Relaxed structures from a DFT study of these cases:
- dimethylbis(methylcyclopentadienyl)hafnium adsorbed on a full inhibitor layer of acetic acid (bound by AcOH + OH* → C2H3O2* + H2O; 3.4 per nm²) on amorphous SiO2 with 4.1 OH per nm²
- the reaction [C2H3O2]* + Hf(MeCp)2Me2 → Me* + [C2H3O2]Hf(MeCp)2Me (Hf(MeCp)2Me2 = dimethylbis(methylcyclopentadienyl)hafnium) at a full inhibitor layer of acetic acid (bound by AcOH + OH* → C2H3O2* + H2O; 3.4 per nm²) on amorphous SiO2 with 4.1 OH per nm²
- the reaction O-H* + Hf(MeCp)2Me2 → O-Hf(MeCp)2Me* + CH4 (Hf(MeCp)2Me2 = dimethylbis(methylcyclopentadienyl)hafnium) at a full inhibitor layer of acetic acid (bound by AcOH + OH* → C2H3O2* + H2O; 3.4 per nm²) on amorphous SiO2 with 4.1 OH per nm²
- dimethylbis(methylcyclopentadienyl)hafnium adsorbed on a full inhibitor layer of acetic acid (bound by AcOH + OH* → C2H3O2* + H2O; 3.4 per nm²), less one molecule per cell, on amorphous SiO2 with 4.1 OH per nm²
- the reaction O-H* + Hf(MeCp)2Me2 → O-Hf(MeCp)2Me* + CH4 (Hf(MeCp)2Me2 = dimethylbis(methylcyclopentadienyl)hafnium) at a full inhibitor layer of acetic acid (bound by AcOH + OH* → C2H3O2* + H2O; 3.4 per nm²), less one molecule per cell, on amorphous SiO2 with 4.1 OH per nm²
- the reaction [C2H3O2]* + Hf(MeCp)2Me2 → Me* + [C2H3O2]Hf(MeCp)2Me (Hf(MeCp)2Me2 = dimethylbis(methylcyclopentadienyl)hafnium) at a full inhibitor layer of acetic acid (bound by AcOH + OH* → C2H3O2* + H2O; 3.4 per nm²), less one molecule per cell, on amorphous SiO2 with 4.1 OH per nm²

They can include metastable forms and reference structures, such as a clean host or a free molecule. Learned potentials proposed many of the starting structures, and made any amorphous part.

A slab (C8H20O64Si29), relaxed in r2SCAN+rVV10 with the first 34 atoms held:
121
Lattice="12.0481 0 0 -0.1842 12.0409 0 0 0 27.5" pbc="T T F"
H 6.495 8.504 6
H 1.397 2.37 6.221
H 5.891 4.253 6.189
H 11.44 11.547 6.235
O 0.269 11.591 6.618
O 0.771 2.226 6.933
O 8.161 3.645 7.092
H 10.633 4.226 7.212
Si 6.606 3.958 7.436
Si 6.571 8.685 7.449
Si 0.771 0.764 7.654
O 7.192 10.182 7.743
H 2.94 4.14 7.884
Si 9.444 3.98 8.027
O 5.941 2.668 8.148
O 7.549 7.546 8.092
O 5.076 8.57 8.086
O 2.237 0.405 8.21
O 6.488 5.182 8.481
O 9.145 0.083 8.704
O 11.695 0.874 8.784
O 9.067 5.368 8.81
O 3.884 10.753 8.875
O 9.703 2.679 8.951
Si 7.654 6.183 8.968
Si 7.948 10.878 9
Si 3.326 0.06 9.347
Si 10.2 1.178 9.301
Si 4.285 9.267 9.312
O 8.806 9.659 9.647
O 2.968 8.441 9.835
O 6.863 11.426 10.101
O 5.329 9.28 10.562
O 2.308 11.819 10.685
Si 2.998 4.297 9.327
O 2.996 5.892 9.473
O 4.471 1.164 9.662
Si 5.35 2.523 9.655
O 4.367 3.749 9.986
O 1.788 3.572 10.126
O 7.314 6.461 10.522
Si 2.842 7.024 10.584
O 6.536 2.662 10.76
O 10.337 1.1 10.905
Si 9.203 9.484 11.217
O 1.411 6.786 11.307
O 10.688 10.011 11.493
O 11.74 3.28 11.566
O 4.134 7.039 11.584
Si 1.311 3.311 11.657
O 9.007 7.974 11.743
Si 7.107 11.489 11.711
O 9.046 3.181 11.756
Si 10.458 2.368 11.923
Si 4.971 8.405 11.92
Si 7.598 2.474 11.961
Si 7.669 7.086 11.962
Si 2.006 0.291 12.133
O 7.893 0.893 12.056
O 8.198 10.386 12.094
O 1.969 1.921 12.208
O 0.324 11.814 12.351
O 6.407 7.962 12.523
O 1.76 4.569 12.602
Si 1.226 6.1 12.782
Si 11.42 10.608 12.804
O 5.882 11.26 12.751
O 3.997 9.254 12.889
O 7.97 5.936 13.046
O 2.752 11.617 13.254
O 10.733 1.819 13.406
O 7.049 2.869 13.443
O 11.76 6.067 13.389
O 0.227 9.354 13.357
O 1.968 7.224 13.709
O 10.38 11.255 13.884
Si 3.355 10.286 13.965
H 5.59 4.852 14.078
H 5.134 6.523 14.357
Si 1.153 8.481 14.36
Si 5.893 11.378 14.39
Si 10.254 0.709 14.474
Si 8.555 5.708 14.532
O 9.203 4.231 14.578
O 8.685 1.042 14.737
Si 7.338 1.925 14.742
O 6.113 0.884 14.804
C 5.205 5.542 14.832
Si 11.299 6.5 14.897
O 9.718 6.802 14.874
O 2.269 9.515 14.895
O 7.156 10.48 14.95
O 4.532 10.749 14.956
H 4.22 5.23 15.17
H 9.484 3.884 15.444
O 0.101 7.796 15.402
O 1.593 4.931 15.463
O 7.438 5.951 15.694
H 9.442 9.567 15.712
O 11.046 0.824 15.876
O 11.5 5.283 16.011
C 6.136 5.634 15.996
O 7.214 2.805 16.128
C 0.648 4.663 16.166
C 7.646 10.58 16.223
H 10.662 1.458 16.494
H 8.223 8.556 16.458
C 8.683 9.546 16.494
H 1.183 2.767 16.932
O 9.276 2.929 16.995
O 7.255 11.419 16.993
O 5.829 5.503 17.146
C 8.07 2.869 17.164
C 0.663 3.662 17.272
H 9.128 9.714 17.47
H 11.709 3.429 17.619
H 1.239 4.085 18.098
C 7.385 2.887 18.478
H 6.658 3.701 18.478
H 6.834 1.951 18.589
H 8.106 3.006 19.281

A slab (C8H20O64Si29), relaxed in r2SCAN+rVV10 with the first 34 atoms held:
121
Lattice="12.0481 0 0 -0.1842 12.0409 0 0 0 27.5" pbc="T T F"
H 6.495 8.504 6
H 1.397 2.37 6.221
H 5.891 4.253 6.189
H 11.44 11.547 6.235
O 0.269 11.591 6.618
O 0.771 2.226 6.933
O 8.161 3.645 7.092
H 10.633 4.226 7.212
Si 6.606 3.958 7.436
Si 6.571 8.685 7.449
Si 0.771 0.764 7.654
O 7.192 10.182 7.743
H 2.94 4.14 7.884
Si 9.444 3.98 8.027
O 5.941 2.668 8.148
O 7.549 7.546 8.092
O 5.076 8.57 8.086
O 2.237 0.405 8.21
O 6.488 5.182 8.481
O 9.145 0.083 8.704
O 11.695 0.874 8.784
O 9.067 5.368 8.81
O 3.884 10.753 8.875
O 9.703 2.679 8.951
Si 7.654 6.183 8.968
Si 7.948 10.878 9
Si 3.326 0.06 9.347
Si 10.2 1.178 9.301
Si 4.285 9.267 9.312
O 8.806 9.659 9.647
O 2.968 8.441 9.835
O 6.863 11.426 10.101
O 5.329 9.28 10.562
O 2.308 11.819 10.685
Si 2.998 4.298 9.327
O 2.996 5.892 9.473
O 4.471 1.165 9.662
Si 5.35 2.523 9.655
O 4.368 3.749 9.986
O 1.789 3.572 10.126
O 7.314 6.46 10.522
Si 2.842 7.025 10.584
O 6.537 2.662 10.76
O 10.337 1.1 10.905
Si 9.203 9.484 11.217
O 1.41 6.787 11.308
O 10.688 10.011 11.493
O 11.74 3.28 11.565
O 4.134 7.039 11.585
Si 1.312 3.312 11.656
O 9.007 7.974 11.742
Si 7.107 11.49 11.711
O 9.046 3.182 11.754
Si 10.459 2.369 11.922
Si 4.971 8.406 11.92
Si 7.599 2.475 11.96
Si 7.669 7.086 11.962
Si 2.006 0.291 12.133
O 7.894 0.893 12.055
O 8.198 10.386 12.094
O 1.97 1.921 12.207
O 0.324 11.814 12.351
O 6.408 7.962 12.522
O 1.76 4.569 12.602
Si 1.226 6.101 12.782
Si 11.42 10.608 12.804
O 5.883 11.261 12.751
O 3.997 9.255 12.889
O 7.971 5.936 13.047
O 2.752 11.618 13.254
O 10.733 1.82 13.405
O 7.051 2.871 13.442
O 11.76 6.067 13.391
O 0.227 9.355 13.358
O 1.967 7.224 13.709
O 10.38 11.256 13.884
Si 3.356 10.286 13.965
H 5.602 4.851 14.071
H 5.131 6.517 14.353
Si 1.153 8.481 14.361
Si 5.893 11.38 14.39
Si 10.255 0.71 14.473
Si 8.556 5.708 14.531
O 9.207 4.232 14.576
O 8.685 1.042 14.738
Si 7.338 1.926 14.741
O 6.112 0.887 14.802
C 5.209 5.535 14.825
Si 11.299 6.501 14.898
O 9.718 6.803 14.874
O 2.269 9.515 14.895
O 7.156 10.484 14.952
O 4.532 10.751 14.956
H 4.226 5.214 15.159
H 9.488 3.885 15.443
O 0.101 7.796 15.403
O 1.59 4.929 15.461
O 7.439 5.947 15.695
H 9.453 9.592 15.728
O 11.048 0.825 15.875
O 11.499 5.285 16.014
C 6.136 5.633 15.993
O 7.213 2.809 16.126
C 0.648 4.667 16.17
C 7.643 10.584 16.226
H 8.23 8.559 16.438
H 10.665 1.459 16.493
C 8.682 9.552 16.498
H 1.215 2.792 16.968
O 9.274 2.93 16.995
O 7.251 11.422 16.997
O 5.823 5.51 17.142
C 8.068 2.872 17.162
C 0.666 3.677 17.286
H 9.112 9.707 17.483
H 11.712 3.424 17.619
H 1.215 4.123 18.119
C 7.381 2.894 18.476
H 6.66 3.714 18.475
H 6.822 1.962 18.586
H 8.101 3.006 19.28

A slab (C8H20O64Si29), relaxed in r2SCAN+rVV10 with the first 34 atoms held:
121
Lattice="12.0481 0 0 -0.1842 12.0409 0 0 0 27.5" pbc="T T F"
H 6.495 8.504 6
H 1.397 2.37 6.221
H 5.891 4.253 6.189
H 11.44 11.547 6.235
O 0.269 11.591 6.618
O 0.771 2.226 6.933
O 8.161 3.645 7.092
H 10.633 4.226 7.212
Si 6.606 3.958 7.436
Si 6.571 8.685 7.449
Si 0.771 0.764 7.654
O 7.192 10.182 7.743
H 2.94 4.14 7.884
Si 9.444 3.98 8.027
O 5.941 2.668 8.148
O 7.549 7.546 8.092
O 5.076 8.57 8.086
O 2.237 0.405 8.21
O 6.488 5.182 8.481
O 9.145 0.083 8.704
O 11.695 0.874 8.784
O 9.067 5.368 8.81
O 3.884 10.753 8.875
O 9.703 2.679 8.951
Si 7.654 6.183 8.968
Si 7.948 10.878 9
Si 3.326 0.06 9.347
Si 10.2 1.178 9.301
Si 4.285 9.267 9.312
O 8.806 9.659 9.647
O 2.968 8.441 9.835
O 6.863 11.426 10.101
O 5.329 9.28 10.562
O 2.308 11.819 10.685
Si 2.999 4.298 9.327
O 2.999 5.892 9.472
O 4.471 1.164 9.662
Si 5.35 2.523 9.655
O 4.368 3.748 9.987
O 1.789 3.573 10.126
O 7.313 6.46 10.522
Si 2.843 7.024 10.583
O 6.537 2.661 10.759
O 10.338 1.101 10.905
Si 9.202 9.484 11.218
O 1.411 6.785 11.305
O 10.686 10.013 11.495
O 11.741 3.281 11.565
O 4.134 7.039 11.585
Si 1.312 3.312 11.657
O 9.007 7.973 11.743
Si 7.106 11.49 11.712
O 9.046 3.182 11.755
Si 10.459 2.369 11.922
Si 4.971 8.406 11.92
Si 7.599 2.474 11.96
Si 7.669 7.086 11.962
Si 2.006 0.291 12.133
O 7.895 0.892 12.055
O 8.195 10.384 12.094
O 1.969 1.921 12.207
O 0.324 11.813 12.353
O 6.407 7.962 12.523
O 1.762 4.569 12.602
Si 1.227 6.1 12.78
Si 11.418 10.609 12.806
O 5.881 11.263 12.751
O 3.997 9.255 12.889
O 7.97 5.936 13.047
O 2.752 11.618 13.254
O 10.733 1.821 13.406
O 7.048 2.869 13.442
O 11.761 6.065 13.388
O 0.223 9.354 13.361
O 1.968 7.226 13.705
O 10.378 11.258 13.886
Si 3.355 10.286 13.965
H 5.595 4.796 14.107
H 5.157 6.482 14.309
Si 1.152 8.48 14.361
Si 5.892 11.381 14.39
Si 10.253 0.712 14.474
Si 8.555 5.707 14.532
O 9.199 4.228 14.578
O 8.684 1.045 14.739
Si 7.336 1.927 14.742
O 6.111 0.886 14.805
C 5.211 5.522 14.827
Si 11.301 6.496 14.896
O 9.72 6.798 14.873
O 2.268 9.514 14.894
O 7.155 10.484 14.951
O 4.531 10.751 14.957
H 4.22 5.235 15.168
H 9.481 3.882 15.445
O 0.103 7.791 15.403
O 1.599 4.936 15.469
O 7.438 5.953 15.695
H 9.451 9.59 15.724
O 11.046 0.829 15.876
O 11.502 5.274 16.006
C 6.134 5.648 15.994
O 7.208 2.811 16.126
C 0.651 4.658 16.163
C 7.642 10.582 16.225
H 8.229 8.558 16.434
H 10.662 1.464 16.493
C 8.681 9.55 16.495
H 1.094 2.719 16.878
O 9.269 2.932 16.997
O 7.249 11.419 16.996
O 5.818 5.548 17.145
C 8.063 2.882 17.163
C 0.663 3.645 17.259
H 9.112 9.704 17.479
H 11.717 3.472 17.663
H 1.322 4.009 18.049
C 7.375 2.925 18.475
H 6.694 3.78 18.475
H 6.771 2.022 18.581
H 8.097 3.004 19.281

A slab (C22H40HfO64Si29), relaxed in r2SCAN+rVV10 with the first 34 atoms held:
156
Lattice="12.0481 0 0 -0.1842 12.0409 0 0 0 30" pbc="T T F"
H 6.495 8.504 6
H 1.397 2.37 6.221
H 5.891 4.253 6.189
H 11.44 11.547 6.235
O 0.269 11.591 6.618
O 0.771 2.226 6.933
O 8.161 3.645 7.092
H 10.633 4.226 7.212
Si 6.606 3.958 7.436
Si 6.571 8.685 7.449
Si 0.771 0.764 7.654
O 7.192 10.182 7.744
H 2.94 4.14 7.884
Si 9.444 3.98 8.027
O 5.941 2.668 8.148
O 7.549 7.546 8.092
O 5.076 8.57 8.086
O 2.237 0.405 8.21
O 6.488 5.182 8.481
O 9.145 0.083 8.704
O 11.695 0.874 8.784
O 9.067 5.368 8.81
O 3.884 10.753 8.875
O 9.703 2.679 8.951
Si 7.654 6.183 8.968
Si 7.948 10.878 9.001
Si 3.326 0.06 9.346
Si 10.2 1.178 9.301
Si 4.285 9.267 9.312
O 8.806 9.659 9.647
O 2.968 8.441 9.835
O 6.863 11.426 10.101
O 5.329 9.28 10.562
O 2.308 11.819 10.685
Si 3.014 4.309 9.331
O 3.038 5.904 9.464
O 4.474 1.161 9.664
Si 5.36 2.516 9.659
O 4.376 3.741 9.992
O 1.795 3.635 10.163
O 7.32 6.461 10.522
Si 2.842 7.023 10.583
O 6.551 2.641 10.766
O 10.334 1.093 10.908
Si 9.198 9.487 11.215
O 1.399 6.748 11.282
O 10.672 10.059 11.451
O 11.754 3.247 11.59
O 4.121 7.046 11.601
Si 1.319 3.331 11.685
O 9.022 7.972 11.745
Si 7.11 11.489 11.707
O 9.069 3.171 11.764
Si 4.98 8.404 11.919
Si 10.47 2.339 11.954
Si 7.621 2.466 11.967
Si 7.683 7.078 11.962
Si 2.002 0.324 12.119
O 7.909 0.88 12.087
O 8.175 10.364 12.095
O 2.026 1.955 12.211
O 0.289 11.928 12.313
O 6.415 7.948 12.52
O 1.715 4.579 12.676
Si 11.41 10.688 12.744
O 5.864 11.269 12.72
Si 1.179 6.118 12.778
O 4.02 9.275 12.879
O 7.989 5.911 13.032
O 0.329 9.471 13.192
O 2.73 11.635 13.242
O 11.727 6.095 13.431
O 10.721 1.818 13.451
O 7.101 2.88 13.451
O 1.919 7.26 13.673
O 10.348 11.263 13.838
Si 3.361 10.31 13.938
H 5.462 4.994 14.009
Si 1.139 8.569 14.255
H 5.094 6.67 14.377
Si 5.889 11.384 14.354
Si 8.524 5.741 14.547
Si 10.299 0.698 14.55
O 9.205 4.293 14.747
O 6.157 0.879 14.767
Si 7.368 1.939 14.758
C 5.118 5.664 14.801
O 9.654 6.879 14.85
O 2.293 9.509 14.846
O 8.736 1.091 14.881
Si 11.244 6.651 14.896
O 7.123 10.438 14.909
O 4.52 10.794 14.938
H 4.122 5.386 15.137
H 2.931 2.128 15.178
O -0.011 8.031 15.267
O 7.353 6.03 15.647
H 0.457 3.151 15.684
H 9.278 3.995 15.681
O 11.142 0.715 15.892
O 1.769 5.62 15.945
C 6.072 5.643 15.947
H 9.14 9.239 15.967
H 2.024 11.905 15.986
O 7.059 2.853 16.081
C 3.211 2.273 16.224
O 11.588 5.699 16.197
C 7.377 10.386 16.245
H 3.828 3.176 16.277
H 7.72 8.308 16.376
H 3.83 1.43 16.532
C 8.25 9.237 16.598
C 0.756 2.94 16.701
C 0.826 5.75 16.68
H 3.543 7.61 16.817
H 1.407 10.487 16.835
H 4.418 9.152 16.992
O 6.911 11.193 17.013
C 1.691 11.532 16.959
C 2.014 2.447 17.095
O 5.8 5.374 17.083
C 7.688 3.036 17.252
O 8.838 3.423 17.296
C 4.026 8.286 17.522
H 10.901 9.845 17.515
Hf 0.139 0.716 17.602
H 2.57 11.548 17.612
H 8.511 9.269 17.651
C 11.988 3.105 17.854
H 10.976 3.475 17.868
H 4.828 7.756 18.031
H 9.04 11.741 17.992
C 0.905 6.076 18.131
H 0.966 7.167 18.2
H 5.859 3.193 18.288
H 3.295 8.63 18.253
C 10.939 10.603 18.283
H 6.678 1.637 18.443
C 6.831 2.721 18.424
C 1.966 2.269 18.504
C 9.974 11.61 18.521
H 1.813 5.654 18.555
H 0.022 5.745 18.669
C 0.71 2.707 18.972
H 2.768 1.869 19.108
H 0.86 10.211 19.247
C -0.041 10.801 19.188
H 7.298 3.054 19.345
H 9.577 2.289 19.481
C 10.625 0.403 19.566
H 0.385 2.719 19.999
C 11.703 11.931 19.974
C 9.873 1.527 20.203
H 8.962 1.15 20.677
H 0.455 0.302 20.76
H 10.468 2.008 20.979

A slab (C21H36HfO64Si29), relaxed in r2SCAN+rVV10 with the first 34 atoms held:
151
Lattice="12.0481 0 0 -0.1842 12.0409 0 0 0 30" pbc="T T F"
H 6.495 8.504 6
H 1.397 2.37 6.221
H 5.891 4.253 6.189
H 11.44 11.547 6.235
O 0.269 11.591 6.618
O 0.771 2.226 6.933
O 8.161 3.645 7.092
H 10.633 4.226 7.212
Si 6.606 3.958 7.436
Si 6.571 8.685 7.449
Si 0.771 0.764 7.654
O 7.192 10.182 7.744
H 2.94 4.14 7.884
Si 9.444 3.98 8.027
O 5.941 2.668 8.148
O 7.549 7.546 8.092
O 5.076 8.57 8.086
O 2.237 0.405 8.21
O 6.488 5.182 8.481
O 9.145 0.083 8.704
O 11.695 0.874 8.784
O 9.067 5.368 8.81
O 3.884 10.753 8.875
O 9.703 2.679 8.951
Si 7.654 6.183 8.968
Si 7.948 10.878 9.001
Si 3.326 0.06 9.346
Si 10.2 1.178 9.301
Si 4.285 9.267 9.312
O 8.806 9.659 9.647
O 2.968 8.441 9.835
O 6.863 11.426 10.101
O 5.329 9.28 10.562
O 2.308 11.819 10.685
Si 3.015 4.308 9.331
O 3.044 5.904 9.461
O 4.475 1.16 9.662
Si 5.361 2.515 9.66
O 4.377 3.74 9.993
O 1.796 3.632 10.16
O 7.319 6.461 10.521
Si 2.843 7.022 10.581
O 6.554 2.638 10.765
O 10.335 1.094 10.908
Si 9.196 9.487 11.216
O 1.398 6.741 11.274
O 10.668 10.062 11.452
O 11.757 3.244 11.593
O 4.121 7.047 11.599
Si 1.322 3.33 11.683
O 9.022 7.972 11.744
Si 7.107 11.489 11.708
O 9.071 3.168 11.766
Si 4.978 8.406 11.919
Si 10.473 2.337 11.958
Si 7.623 2.461 11.966
Si 7.684 7.078 11.961
Si 2.002 0.322 12.121
O 7.915 0.877 12.084
O 8.167 10.359 12.095
O 2.03 1.954 12.208
O 0.287 11.931 12.312
O 6.414 7.947 12.519
O 1.721 4.579 12.669
Si 11.406 10.693 12.744
O 5.858 11.281 12.719
Si 1.181 6.117 12.773
O 4.02 9.278 12.878
O 7.989 5.91 13.03
O 0.327 9.479 13.196
O 2.726 11.631 13.245
O 7.096 2.873 13.448
O 11.726 6.093 13.42
O 10.722 1.816 13.457
O 1.918 7.269 13.656
O 10.339 11.265 13.835
Si 3.36 10.308 13.943
H 5.504 4.696 14.099
H 5.248 6.429 14.096
Si 1.137 8.57 14.251
Si 5.886 11.388 14.355
Si 8.528 5.722 14.541
Si 10.294 0.696 14.556
O 9.211 4.271 14.719
C 5.169 5.536 14.714
O 6.153 0.881 14.776
Si 7.362 1.942 14.762
O 2.294 9.503 14.85
O 8.731 1.098 14.883
Si 11.25 6.639 14.891
O 9.658 6.856 14.856
O 7.128 10.444 14.893
O 4.521 10.792 14.941
H 4.139 5.389 15.031
H 2.743 2.155 15.087
O -0.01 8.021 15.261
H 9.306 3.963 15.648
O 7.36 5.994 15.649
H 0.293 3.162 15.758
O 1.772 5.547 15.815
O 11.132 0.698 15.901
C 6.051 5.672 15.909
H 9.179 9.271 15.922
H 2.003 11.898 16.009
C 3.085 2.313 16.111
O 7.039 2.866 16.08
H 3.677 3.234 16.118
O 11.611 5.684 16.185
C 7.405 10.389 16.225
H 7.773 8.312 16.319
H 3.747 1.491 16.385
C 0.873 5.692 16.602
C 8.291 9.243 16.556
C 0.658 2.947 16.751
H 1.39 10.476 16.851
O 6.953 11.194 17.002
C 1.668 11.522 16.98
C 1.943 2.461 17.057
O 5.706 5.558 17.051
C 7.685 3.078 17.238
O 8.858 3.387 17.261
H 10.899 9.829 17.532
Hf 0.112 0.703 17.623
H 8.557 9.26 17.608
H 2.542 11.544 17.639
C 11.959 3.074 17.955
H 10.947 3.437 18.039
C 1.042 5.996 18.05
H 9.027 11.721 18
H 1.201 7.077 18.124
H 5.876 3.44 18.26
C 10.927 10.585 18.303
C 6.808 2.902 18.425
H 1.928 5.492 18.43
H 6.572 1.837 18.513
C 1.987 2.262 18.464
C 9.957 11.589 18.535
H 0.16 5.734 18.626
H 2.832 1.868 19.01
C 0.757 2.67 19.017
C -0.06 10.788 19.214
H 7.303 3.254 19.325
H 0.845 10.204 19.277
H 9.402 2.165 19.457
C 10.599 0.382 19.583
C 11.675 11.915 20
H 0.497 2.656 20.063
C 9.836 1.505 20.208
H 0.424 0.287 20.788
H 9.019 1.115 20.821
H 10.472 2.107 20.858

A slab (C8H20O64Si29), relaxed in r2SCAN+rVV10 with the first 34 atoms held:
121
Lattice="12.0481 0 0 -0.1842 12.0409 0 0 0 27.5" pbc="T T F"
H 6.495 8.504 6
H 1.397 2.37 6.221
H 5.891 4.253 6.189
H 11.44 11.547 6.235
O 0.269 11.591 6.618
O 0.771 2.226 6.933
O 8.161 3.645 7.092
H 10.633 4.226 7.212
Si 6.606 3.958 7.436
Si 6.571 8.685 7.449
Si 0.771 0.764 7.654
O 7.192 10.182 7.743
H 2.94 4.14 7.884
Si 9.444 3.98 8.027
O 5.941 2.668 8.148
O 7.549 7.546 8.092
O 5.076 8.57 8.086
O 2.237 0.405 8.21
O 6.488 5.182 8.481
O 9.145 0.083 8.704
O 11.695 0.874 8.784
O 9.067 5.368 8.81
O 3.884 10.753 8.875
O 9.703 2.679 8.951
Si 7.654 6.183 8.968
Si 7.948 10.878 9
Si 3.326 0.06 9.347
Si 10.2 1.178 9.301
Si 4.285 9.267 9.312
O 8.806 9.659 9.647
O 2.968 8.441 9.835
O 6.863 11.426 10.101
O 5.329 9.28 10.562
O 2.308 11.819 10.685
Si 3.005 4.303 9.33
O 3.033 5.899 9.455
O 4.471 1.162 9.661
Si 5.355 2.517 9.657
O 4.364 3.737 9.992
O 1.784 3.636 10.166
O 7.334 6.459 10.527
Si 2.866 7.022 10.57
O 6.538 2.655 10.76
O 10.33 1.091 10.905
Si 9.208 9.495 11.212
O 1.42 6.784 11.27
O 10.691 10.044 11.449
O 11.727 3.255 11.58
O 4.142 7.033 11.585
Si 1.292 3.32 11.679
O 9.035 7.983 11.744
Si 7.101 11.482 11.713
O 9.038 3.166 11.772
Si 10.442 2.343 11.943
Si 4.986 8.4 11.924
Si 7.587 2.459 11.975
Si 7.704 7.085 11.966
Si 2.009 0.307 12.13
O 7.894 0.881 12.053
O 8.191 10.375 12.091
O 1.995 1.945 12.215
O 0.309 11.878 12.328
O 6.421 7.938 12.522
O 1.671 4.582 12.673
Si 1.151 6.133 12.729
O 5.871 11.25 12.742
Si 11.422 10.648 12.756
O 3.991 9.239 12.881
O 8.055 5.941 13.042
O 0.295 9.407 13.244
O 11.662 6.159 13.286
O 2.739 11.613 13.25
O 10.72 1.802 13.428
O 7.016 2.85 13.443
H 5.686 5.491 13.607
O 1.887 7.188 13.738
O 10.364 11.239 13.842
Si 3.355 10.281 13.955
Si 1.118 8.526 14.317
Si 5.895 11.361 14.387
Si 10.225 0.675 14.487
Si 8.532 5.603 14.548
O 9.091 4.099 14.624
C 5.188 5.346 14.561
H 4.213 5.831 14.561
O 8.66 1.033 14.735
H 5.038 4.272 14.697
O 6.107 0.863 14.802
Si 7.319 1.93 14.77
Si 11.331 6.527 14.851
O 2.262 9.505 14.878
O 7.164 10.448 14.906
O 4.527 10.736 14.947
O 9.745 6.585 15.048
H 9.782 3.906 15.304
O -0.025 7.925 15.309
H 2.006 3.592 15.487
O 7.331 5.921 15.604
C 5.973 5.844 15.736
O 0.127 5.439 15.763
H 9.445 9.637 15.783
O 11.017 0.697 15.885
O 7.079 2.846 16.11
C 0.082 4.153 16.125
O 11.09 3.537 16.207
C 7.541 10.482 16.226
C 1.427 3.585 16.415
H 8.258 8.503 16.412
H 10.719 1.388 16.494
C 8.643 9.521 16.513
H 1.337 2.568 16.785
O 5.479 6.151 16.784
O 7.004 11.215 17.012
H 1.959 4.221 17.124
C 7.78 2.822 17.283
O 8.861 2.305 17.379
H 9.013 9.677 17.521
H 6.846 4.554 18.087
C 7.041 3.518 18.373
H 6.069 3.042 18.511
H 7.615 3.476 19.293
